Relaxed structures: Fr2RbNbTe4

Films of Fr2RbNbTe4 with (100) faces were cut to different thicknesses. Each has the bulk's composition, and bare surfaces. Indices refer to the conventional cell of the ordered crystal (I-42m). The in-plane lattice was held at the bulk's, and all atoms relaxed.

The (100) surface of Fr2RbNbTe4 (I-42m), 9.2 Å film, relaxed in HSE06 (doubtful: the cells may differ in a second way, such as a distortion that only some of them made, so their differences needn't come from the stated change):
16
Lattice="9.4382 0 0 0 8.9035 0 0 0 20.6273" pbc="T T F"
Te 6.452 1.27 6.321
Te 2.986 7.633 6.321
Rb 4.719 4.452 6.942
Nb 4.719 0 7.764
Fr 0 4.452 8.278
Fr 0 0 8.645
Te 3.421 1.79 9.222
Te 6.017 7.114 9.222
Te 8.14 2.662 11.405
Te 1.298 6.242 11.405
Fr 4.719 4.452 11.982
Fr 4.719 0 12.349
Nb 0 4.452 12.863
Rb 0 0 13.685
Te 1.733 3.182 14.306
Te 7.705 5.722 14.306

The (100) surface of Fr2RbNbTe4 (I-42m), 9.2 Å film, relaxed in PBEsol (doubtful: the cells may differ in a second way, such as a distortion that only some of them made, so their differences needn't come from the stated change):
16
Lattice="9.2087 0 0 0 8.6772 0 0 0 20.6273" pbc="T T F"
Te 6.338 1.27 6.433
Te 2.871 7.408 6.433
Rb 4.604 4.339 7.087
Nb 4.604 0 7.879
Fr 0 4.339 8.217
Fr 0 0 8.671
Te 3.296 1.772 9.336
Te 5.913 6.905 9.336
Te 7.9 2.567 11.292
Te 1.308 6.111 11.292
Fr 4.604 4.339 11.957
Fr 4.604 0 12.41
Nb 0 4.339 12.748
Rb 0 0 13.54
Te 1.734 3.069 14.195
Te 7.475 5.608 14.195

The (100) surface of Fr2RbNbTe4 (I-42m), 9.2 Å film, relaxed in r2SCAN (doubtful: the cells may differ in a second way, such as a distortion that only some of them made, so their differences needn't come from the stated change):
16
Lattice="9.4151 0 0 0 8.8575 0 0 0 20.6273" pbc="T T F"
Te 6.45 1.281 6.352
Te 2.965 7.577 6.352
Rb 4.708 4.429 6.996
Nb 4.708 0 7.805
Fr 0 4.429 8.193
Fr 0 0 8.644
Te 3.4 1.792 9.272
Te 6.015 7.066 9.272
Te 8.108 2.637 11.355
Te 1.307 6.221 11.355
Fr 4.708 4.429 11.983
Fr 4.708 0 12.434
Nb 0 4.429 12.823
Rb 0 0 13.631
Te 1.743 3.148 14.275
Te 7.672 5.71 14.275

The (100) surface of Fr2RbNbTe4 (I-42m), 13.8 Å film, relaxed in HSE06 (doubtful: the cells may differ in a second way, such as a distortion that only some of them made, so their differences needn't come from the stated change):
24
Lattice="9.4382 0 0 0 8.9035 0 0 0 25.2316" pbc="T T F"
Te 6.307 1.435 6.494
Te 3.131 7.468 6.494
Rb 4.719 4.452 7.743
Fr 0 4.452 7.935
Nb 4.719 0 7.961
Fr 0 0 8.221
Te 3.249 1.616 9.447
Te 6.19 7.287 9.447
Te 7.946 2.936 11.094
Te 1.492 5.967 11.094
Rb 0 0 12.616
Fr 4.719 0 12.616
Nb 0 4.452 12.616
Fr 4.719 4.452 12.616
Te 1.492 2.936 14.138
Te 7.946 5.967 14.138
Te 6.19 1.616 15.784
Te 3.249 7.287 15.784
Fr 0 0 17.011
Nb 4.719 0 17.27
Fr 0 4.452 17.296
Rb 4.719 4.452 17.489
Te 3.131 1.435 18.738
Te 6.307 7.468 18.738

The (100) surface of Fr2RbNbTe4 (I-42m), 13.8 Å film, relaxed in PBEsol (doubtful: the cells may differ in a second way, such as a distortion that only some of them made, so their differences needn't come from the stated change):
24
Lattice="9.2087 0 0 0 8.6772 0 0 0 25.2316" pbc="T T F"
Te 6.215 1.408 6.636
Te 2.993 7.269 6.636
Rb 4.604 4.339 7.853
Fr 0 4.339 7.98
Nb 4.604 0 8.103
Fr 0 0 8.43
Te 3.149 1.63 9.584
Te 6.06 7.047 9.584
Te 7.715 2.836 11.079
Te 1.493 5.841 11.079
Rb 0 0 12.616
Fr 4.604 0 12.616
Nb 0 4.339 12.616
Fr 4.604 4.339 12.616
Te 1.493 2.836 14.153
Te 7.715 5.841 14.153
Te 6.06 1.63 15.647
Te 3.149 7.047 15.647
Fr 0 0 16.802
Nb 4.604 0 17.129
Fr 0 4.339 17.252
Rb 4.604 4.339 17.379
Te 2.993 1.408 18.595
Te 6.215 7.269 18.595

The (100) surface of Fr2RbNbTe4 (I-42m), 13.8 Å film, relaxed in r2SCAN (doubtful: the cells may differ in a second way, such as a distortion that only some of them made, so their differences needn't come from the stated change):
24
Lattice="9.4151 0 0 0 8.8575 0 0 0 25.2316" pbc="T T F"
Te 6.313 1.434 6.518
Te 3.102 7.424 6.518
Rb 4.708 4.429 7.776
Fr 0 4.429 7.888
Nb 4.708 0 7.993
Fr 0 0 8.307
Te 3.238 1.635 9.486
Te 6.177 7.223 9.486
Te 7.917 2.908 11.077
Te 1.498 5.949 11.077
Rb 0 0 12.616
Fr 4.708 0 12.616
Nb 0 4.429 12.616
Fr 4.708 4.429 12.616
Te 1.498 2.908 14.155
Te 7.917 5.949 14.155
Te 6.177 1.635 15.746
Te 3.238 7.223 15.746
Fr 0 0 16.925
Nb 4.708 0 17.239
Fr 0 4.429 17.344
Rb 4.708 4.429 17.456
Te 3.102 1.434 18.714
Te 6.313 7.424 18.714

The (100) surface of Fr2RbNbTe4 (I-42m), 18.4 Å film, relaxed in HSE06 (doubtful: the cells may differ in a second way, such as a distortion that only some of them made, so their differences needn't come from the stated change):
32
Lattice="9.4382 0 0 0 8.9035 0 0 0 29.836" pbc="T T F"
Te 6.448 1.283 6.16
Te 2.99 7.62 6.16
Rb 4.719 4.452 6.764
Nb 4.719 0 7.603
Fr 0 4.452 8.018
Fr 0 0 8.438
Te 3.407 1.778 9.057
Te 6.031 7.126 9.057
Te 8.208 2.678 11.185
Te 1.23 6.225 11.185
Fr 4.719 4.452 11.653
Fr 4.719 0 12.379
Nb 0 4.452 12.665
Rb 0 0 13.533
Te 1.771 3.229 14.14
Te 7.667 5.674 14.14
Te 6.49 1.223 15.696
Te 2.948 7.681 15.696
Rb 4.719 4.452 16.303
Nb 4.719 0 17.171
Fr 0 4.452 17.457
Fr 0 0 18.183
Te 3.489 1.773 18.651
Te 5.949 7.13 18.651
Te 8.126 2.674 20.779
Te 1.312 6.229 20.779
Fr 4.719 4.452 21.398
Fr 4.719 0 21.818
Nb 0 4.452 22.233
Rb 0 0 23.072
Te 1.729 3.168 23.676
Te 7.71 5.735 23.676

The (100) surface of Fr2RbNbTe4 (I-42m), 18.4 Å film, relaxed in PBEsol (doubtful: the cells may differ in a second way, such as a distortion that only some of them made, so their differences needn't come from the stated change):
32
Lattice="9.2087 0 0 0 8.6772 0 0 0 29.836" pbc="T T F"
Te 6.344 1.268 6.351
Te 2.864 7.409 6.351
Rb 4.604 4.339 6.973
Nb 4.604 0 7.796
Fr 0 4.339 8.129
Fr 0 0 8.589
Te 3.296 1.776 9.244
Te 5.913 6.901 9.244
Te 7.964 2.581 11.233
Te 1.245 6.096 11.233
Fr 4.604 4.339 11.805
Fr 4.604 0 12.44
Nb 0 4.339 12.715
Rb 0 0 13.521
Te 1.763 3.109 14.195
Te 7.445 5.568 14.195
Te 6.368 1.229 15.641
Te 2.841 7.448 15.641
Rb 4.604 4.339 16.315
Nb 4.604 0 17.121
Fr 0 4.339 17.396
Fr 0 0 18.031
Te 3.359 1.758 18.603
Te 5.849 6.919 18.603
Te 7.9 2.562 20.592
Te 1.309 6.115 20.592
Fr 4.604 4.339 21.247
Fr 4.604 0 21.707
Nb 0 4.339 22.04
Rb 0 0 22.863
Te 1.74 3.071 23.485
Te 7.469 5.607 23.485

The (100) surface of Fr2RbNbTe4 (I-42m), 18.4 Å film, relaxed in r2SCAN (doubtful: the cells may differ in a second way, such as a distortion that only some of them made, so their differences needn't come from the stated change):
32
Lattice="9.4151 0 0 0 8.8575 0 0 0 29.836" pbc="T T F"
Te 6.455 1.281 6.165
Te 2.96 7.577 6.165
Rb 4.708 4.429 6.775
Nb 4.708 0 7.617
Fr 0 4.429 7.988
Fr 0 0 8.454
Te 3.399 1.795 9.076
Te 6.016 7.062 9.076
Te 8.172 2.65 11.183
Te 1.243 6.208 11.183
Fr 4.708 4.429 11.712
Fr 4.708 0 12.377
Nb 0 4.429 12.671
Rb 0 0 13.521
Te 1.775 3.19 14.157
Te 7.64 5.668 14.157
Te 6.483 1.239 15.679
Te 2.932 7.619 15.679
Rb 4.708 4.429 16.315
Nb 4.708 0 17.165
Fr 0 4.429 17.459
Fr 0 0 18.124
Te 3.465 1.779 18.653
Te 5.95 7.079 18.653
Te 8.107 2.633 20.76
Te 1.309 6.224 20.76
Fr 4.708 4.429 21.382
Fr 4.708 0 21.848
Nb 0 4.429 22.219
Rb 0 0 23.061
Te 1.747 3.148 23.671
Te 7.668 5.709 23.671
